Relaxed structures: Pm-3m RuAl(100) on C2/m Y2Si2O7(010)

7 cells of RuAl(100) on 2 of Y2Si2O7(010), with [012] along [100]; the film is strained by +4.8% and −2.4% in the plane and −0.5% along its normal. The learned potential PET-MAD placed the film on the substrate, for up to three pairs of terminations. DFT then relaxed up to 6 Å on each side of the interface, with the rest of the substrate held and the rest of the film rigid, and the same atoms of each slab alone.

The interface (28 Al, 70 O, 28 Ru, 20 Si and 20 Y atoms), relaxed in r2SCAN+rVV10:
166
Lattice="-1.3984 6.7325 0 -9.4354 0 0 0 0 48" pbc="T T F"
Y -5.419 3.368 7.446
Y -0.701 3.368 7.446
O -8.574 1.823 7.498
O -3.856 1.823 7.498
O -6.982 4.914 7.496
O -2.265 4.914 7.496
O -7.079 0 8.87
O -2.361 0 8.87
Si -7.799 1.46 8.866
Si -3.081 1.46 8.866
Si -7.755 5.273 8.866
Si -3.037 5.273 8.866
O -6.536 2.505 9.023
O -1.819 2.505 9.023
O -9.018 4.228 9.024
O -4.3 4.228 9.024
O -8.73 1.572 10.219
O -4.012 1.572 10.219
O -6.823 5.163 10.218
O -2.105 5.163 10.218
Y -5.418 3.368 10.747
Y -0.701 3.368 10.747
Y -4.718 0.002 11.658
Y 0 0.002 11.658
O -6.135 1.765 12.104
O -1.417 1.765 12.104
O -9.418 4.969 12.104
O -4.7 4.969 12.104
O -8.261 0.807 13.434
O -3.543 0.807 13.434
Si -7.061 1.897 13.434
Si -2.344 1.897 13.434
O -7.776 3.366 13.434
O -3.058 3.366 13.434
Si -8.49 4.835 13.434
Si -3.773 4.835 13.434
O -7.291 5.925 13.434
O -2.573 5.925 13.434
O -6.137 1.777 14.774
O -1.419 1.777 14.774
O -9.415 4.956 14.774
O -4.697 4.956 14.774
Y -4.718 0 15.173
Y 0 0 15.173
Y -5.417 3.366 16.177
Y -0.699 3.366 16.177
O -8.715 1.589 16.576
O -3.998 1.589 16.576
O -6.836 5.143 16.576
O -2.118 5.143 16.576
O -7.077 0 17.916
O -2.359 0 17.916
Si -7.791 1.469 17.916
Si -3.073 1.469 17.916
O -6.591 2.559 17.916
O -1.874 2.559 17.916
O -8.96 4.174 17.916
O -4.242 4.174 17.916
Si -7.76 5.263 17.916
Si -3.043 5.263 17.916
O -8.715 1.589 19.256
O -3.998 1.589 19.256
O -6.836 5.143 19.256
O -2.118 5.143 19.256
Y -5.417 3.366 19.655
Y -0.699 3.366 19.655
Y -4.718 0 20.66
Y 0 0 20.66
O -6.137 1.777 21.058
O -1.419 1.777 21.058
O -9.415 4.956 21.058
O -4.697 4.956 21.058
O -8.261 0.807 22.398
O -3.543 0.807 22.398
Si -7.061 1.897 22.398
Si -2.344 1.897 22.398
O -7.776 3.366 22.398
O -3.058 3.366 22.398
Si -8.49 4.835 22.398
Si -3.773 4.835 22.398
O -7.291 5.925 22.398
O -2.573 5.925 22.398
O -6.151 1.752 23.734
O -1.409 1.78 23.733
O -9.411 4.974 23.733
O -4.694 4.966 23.733
Y 0 0.006 24.171
Y -6.118 6.725 24.151
Y -10.087 3.373 25.11
Y -5.448 3.362 25.093
O -8.741 1.577 25.643
O -4.05 1.571 25.568
O -2.039 5.15 25.631
O -6.826 5.163 25.583
O -1.86 2.506 26.769
O -6.559 2.561 26.837
O -4.274 4.173 26.754
O -3.765 6.712 26.814
O -7.062 0.016 26.923
Si -3.074 1.433 26.863
O -8.941 4.219 26.879
Si -3.075 5.248 26.893
Si -7.731 5.305 26.938
Si -7.758 1.478 26.953
O -3.904 1.682 28.244
O -2.359 4.954 28.327
O -6.798 5.125 28.265
O -8.545 1.739 28.363
Y -0.759 3.349 28.441
Y -5.369 3.393 28.504
Ru -4.086 1.174 30.245
Ru -6.407 5.726 30.241
Ru -7.61 2.245 30.308
Ru -3.079 4.506 30.347
Ru -0.92 0.764 30.451
Ru -9.319 6.1 30.508
Ru -9.906 3.49 31.012
Al -5.185 3.44 31.652
Al -6.101 0.657 31.826
Al -2.517 2.41 31.809
Al -4.303 6.266 31.785
Al -7.838 4.422 31.852
Al -1.69 5.535 32.06
Al -8.773 1.351 32.16
Ru -4.186 1.487 33.282
Ru -6.985 2.509 33.333
Ru -3.43 4.37 33.334
Ru -6.204 5.41 33.281
Ru -1.291 0.629 33.419
Ru -9.924 3.459 33.371
Ru -9.126 6.228 33.412
Al -5.947 0.557 34.845
Al -2.368 2.5 34.842
Al -5.203 3.441 34.841
Al -8.034 4.387 34.85
Al -8.811 1.498 34.874
Al -1.604 5.385 34.864
Al -4.462 6.324 34.855
Ru -1.234 0.557 36.311
Ru -4.13 1.518 36.311
Ru -7.026 2.48 36.311
Ru -9.921 3.442 36.311
Ru -3.381 4.404 36.311
Ru -6.277 5.366 36.311
Ru -9.173 6.327 36.311
Al -5.952 0.556 37.748
Al -8.847 1.518 37.748
Al -2.307 2.48 37.748
Al -5.203 3.442 37.748
Al -8.099 4.403 37.748
Al -1.559 5.365 37.748
Al -4.455 6.327 37.748
Ru -1.234 0.556 39.309
Ru -4.13 1.517 39.309
Ru -7.025 2.479 39.309
Ru -9.921 3.441 39.309
Ru -3.381 4.403 39.309
Ru -6.277 5.364 39.309
Ru -9.172 6.326 39.309
Al -5.951 0.559 40.556
Al -8.847 1.521 40.556
Al -2.307 2.483 40.556
Al -5.203 3.445 40.556
Al -8.098 4.406 40.556
Al -1.558 5.368 40.556
Al -4.454 6.33 40.556

The strained slab of Pm-3m RuAl(100) alone (28 Al and 28 Ru atoms), relaxed in r2SCAN+rVV10:
56
Lattice="-1.3984 6.7325 0 -9.4354 0 0 0 0 24" pbc="T T F"
Ru -1.446 0.36 7.021
Ru -3.82 1.497 6.989
Ru -7.253 2.867 6.977
Ru -9.73 3.62 7.038
Ru -3.187 4.481 7.03
Ru -6.549 5.349 7.026
Ru -9.005 6.062 7.003
Al -5.923 0.698 8.348
Al -8.852 1.442 8.341
Al -5.136 3.462 8.349
Al -2.198 2.54 8.437
Al -1.5 5.384 8.533
Al -4.548 6.25 8.47
Al -8.1 4.447 8.683
Ru -1.23 0.561 9.845
Ru -4.091 1.551 9.83
Ru -7.006 2.496 9.826
Ru -9.903 3.43 9.93
Ru -3.363 4.409 9.877
Ru -6.263 5.395 9.926
Ru -9.131 6.39 9.886
Al -5.185 3.446 11.349
Al -5.916 0.607 11.356
Al -8.825 1.526 11.355
Al -2.302 2.486 11.373
Al -8.078 4.418 11.399
Al -1.54 5.395 11.363
Al -4.429 6.357 11.367
Ru -1.213 0.577 12.82
Ru -4.109 1.538 12.82
Ru -7.004 2.5 12.82
Ru -9.9 3.462 12.82
Ru -3.36 4.424 12.82
Ru -6.256 5.386 12.82
Ru -9.152 6.347 12.82
Al -5.931 0.576 14.257
Al -8.826 1.538 14.257
Al -2.286 2.5 14.257
Al -5.182 3.462 14.257
Al -8.078 4.423 14.257
Al -1.538 5.385 14.257
Al -4.433 6.347 14.257
Ru -1.213 0.576 15.818
Ru -4.109 1.537 15.818
Ru -7.004 2.499 15.818
Ru -9.9 3.461 15.818
Ru -3.36 4.423 15.818
Ru -6.255 5.385 15.818
Ru -9.151 6.346 15.818
Al -5.93 0.579 17.065
Al -8.826 1.541 17.065
Al -2.286 2.503 17.065
Al -5.181 3.465 17.065
Al -8.077 4.426 17.065
Al -1.537 5.388 17.065
Al -4.433 6.35 17.065

The interface (28 Al, 70 O, 28 Ru, 20 Si and 20 Y atoms), relaxed in r2SCAN+rVV10:
166
Lattice="-1.3984 6.7325 0 -9.4354 0 0 0 0 48" pbc="T T F"
Y -5.419 3.368 7.428
Y -0.701 3.368 7.428
O -8.574 1.823 7.48
O -3.856 1.823 7.48
O -6.982 4.914 7.478
O -2.265 4.914 7.478
Si -7.799 1.46 8.849
Si -3.081 1.46 8.849
Si -7.755 5.273 8.848
Si -3.037 5.273 8.848
O -7.079 0 8.853
O -2.361 0 8.853
O -6.536 2.505 9.005
O -1.819 2.505 9.005
O -9.018 4.228 9.006
O -4.3 4.228 9.006
O -8.73 1.572 10.201
O -4.012 1.572 10.201
O -6.823 5.163 10.2
O -2.105 5.163 10.2
Y -5.418 3.368 10.729
Y -0.701 3.368 10.729
Y -4.718 0.002 11.64
Y 0 0.002 11.64
O -6.135 1.765 12.086
O -1.417 1.765 12.086
O -9.418 4.969 12.087
O -4.7 4.969 12.087
O -8.261 0.807 13.416
O -3.543 0.807 13.416
Si -7.061 1.897 13.416
Si -2.344 1.897 13.416
O -7.776 3.366 13.416
O -3.058 3.366 13.416
Si -8.49 4.835 13.416
Si -3.773 4.835 13.416
O -7.291 5.925 13.416
O -2.573 5.925 13.416
O -6.137 1.777 14.756
O -1.419 1.777 14.756
O -9.415 4.956 14.756
O -4.697 4.956 14.756
Y -4.718 0 15.155
Y 0 0 15.155
Y -5.417 3.366 16.16
Y -0.699 3.366 16.16
O -8.715 1.589 16.558
O -3.998 1.589 16.558
O -6.836 5.143 16.558
O -2.118 5.143 16.558
O -7.077 0 17.898
O -2.359 0 17.898
Si -7.791 1.469 17.898
Si -3.073 1.469 17.898
O -6.591 2.559 17.898
O -1.874 2.559 17.898
O -8.96 4.174 17.898
O -4.242 4.174 17.898
Si -7.76 5.263 17.898
Si -3.043 5.263 17.898
O -8.715 1.589 19.238
O -3.998 1.589 19.238
O -6.836 5.143 19.238
O -2.118 5.143 19.238
Y -5.417 3.366 19.637
Y -0.699 3.366 19.637
Y -4.718 0 20.642
Y 0 0 20.642
O -6.137 1.777 21.041
O -1.419 1.777 21.041
O -9.415 4.956 21.041
O -4.697 4.956 21.041
O -8.261 0.807 22.381
O -3.543 0.807 22.381
Si -7.061 1.897 22.381
Si -2.344 1.897 22.381
O -7.776 3.366 22.381
O -3.058 3.366 22.381
Si -8.49 4.835 22.381
Si -3.773 4.835 22.381
O -7.291 5.925 22.381
O -2.573 5.925 22.381
O -1.419 1.728 23.705
O -6.119 1.794 23.708
O -9.428 4.918 23.72
O -4.71 5.007 23.687
Y -4.697 0.049 24.149
Y -1.417 6.667 24.148
Y -0.812 3.3 25.096
Y -5.291 3.409 25.072
O -2.262 4.993 25.429
O -3.965 1.648 25.584
O -8.927 1.441 25.743
O -6.662 5.251 25.66
O -6.612 2.496 26.509
O -8.919 4.217 26.595
O -3.815 6.674 26.715
Si -7.777 1.444 26.887
Si -3.062 5.239 26.864
Si -7.725 5.288 26.879
Si -3.116 1.384 26.974
O -1.889 2.47 27.04
O -4.261 4.133 26.986
O -8.464 6.724 26.951
O -2.006 5.207 28.066
O -4.122 1.381 28.284
O -7.097 4.901 28.344
O -8.194 1.944 28.403
Y -5.644 3.12 28.383
Y -10.013 3.624 28.36
Al -4.511 0.954 30.227
Al -7.843 1.853 30.29
Al -7.038 5.018 30.27
Al -1.774 0.008 30.666
Al -3.803 3.923 30.689
Al -9.814 5.837 30.699
Al -1.184 2.811 30.936
Ru -5.848 2.906 31.321
Ru -6.515 0.109 31.706
Ru -8.685 3.869 31.714
Ru -5.091 5.794 31.701
Ru -9.437 0.961 31.946
Ru -3 1.912 31.957
Ru -2.135 4.843 32.022
Al -7.576 1.983 33.292
Al -6.884 4.839 33.262
Al -1.892 0.018 33.43
Al -4.779 0.96 33.352
Al -4.075 3.875 33.371
Al -9.68 5.783 33.404
Al -1.064 2.899 33.493
Ru -6.545 0.037 34.834
Ru -5.826 2.907 34.82
Ru -8.657 3.868 34.828
Ru -5.093 5.776 34.827
Ru -9.43 0.973 34.855
Ru -2.947 1.95 34.861
Ru -2.171 4.834 34.871
Al -1.841 0.021 36.298
Al -4.737 0.983 36.298
Al -7.632 1.945 36.298
Al -1.092 2.906 36.298
Al -3.988 3.868 36.298
Al -6.884 4.83 36.298
Al -9.779 5.792 36.298
Ru -6.558 0.022 37.785
Ru -9.453 0.984 37.785
Ru -2.913 1.946 37.785
Ru -5.809 2.908 37.785
Ru -8.705 3.869 37.785
Ru -2.165 4.831 37.785
Ru -5.061 5.793 37.785
Al -1.839 0.021 39.25
Al -4.734 0.983 39.25
Al -7.63 1.945 39.25
Al -1.09 2.907 39.25
Al -3.986 3.869 39.25
Al -6.881 4.83 39.25
Al -9.777 5.792 39.25
Ru -6.556 0.023 40.622
Ru -9.451 0.985 40.622
Ru -2.912 1.946 40.622
Ru -5.807 2.908 40.622
Ru -8.703 3.87 40.622
Ru -2.163 4.832 40.622
Ru -5.059 5.793 40.622

The strained slab of Pm-3m RuAl(100) alone (28 Al and 28 Ru atoms), relaxed in r2SCAN+rVV10:
56
Lattice="-1.3984 6.7325 0 -9.4354 0 0 0 0 23.04" pbc="T T F"
Al -4.729 0.958 6.521
Al -7.625 1.92 6.521
Al -1.085 2.882 6.521
Al -3.981 3.844 6.521
Al -6.876 4.806 6.521
Al -9.772 5.767 6.521
Al -3.232 6.729 6.521
Ru -9.447 0.958 7.736
Ru -2.907 1.92 7.736
Ru -5.803 2.882 7.736
Ru -8.698 3.844 7.736
Ru -2.158 4.805 7.736
Ru -5.054 5.767 7.736
Ru -7.95 6.729 7.736
Al -4.729 0.958 9.299
Al -7.625 1.92 9.299
Al -1.085 2.882 9.299
Al -3.981 3.843 9.299
Al -6.876 4.805 9.299
Al -9.772 5.767 9.299
Al -3.232 6.729 9.299
Ru -9.447 0.958 10.761
Ru -2.907 1.92 10.761
Ru -5.803 2.882 10.761
Ru -8.698 3.843 10.761
Ru -2.158 4.805 10.761
Ru -5.054 5.767 10.761
Ru -7.95 6.729 10.761
Al -4.729 0.958 12.215
Al -7.625 1.92 12.215
Al -1.085 2.881 12.215
Al -3.981 3.843 12.215
Al -6.876 4.805 12.215
Al -9.772 5.767 12.215
Al -3.232 6.729 12.215
Ru -9.446 0.959 13.702
Ru -2.906 1.921 13.702
Ru -5.802 2.883 13.702
Ru -8.697 3.845 13.702
Ru -2.157 4.806 13.702
Ru -5.053 5.768 13.702
Ru -7.949 6.73 13.702
Al -4.727 0.958 15.166
Al -7.622 1.92 15.166
Al -1.083 2.882 15.166
Al -3.978 3.844 15.166
Al -6.874 4.806 15.166
Al -9.769 5.767 15.166
Al -3.23 6.729 15.166
Ru -9.444 0.96 16.538
Ru -2.904 1.921 16.538
Ru -5.8 2.883 16.538
Ru -8.695 3.845 16.538
Ru -2.155 4.807 16.538
Ru -5.051 5.769 16.538
Ru -7.947 6.73 16.538
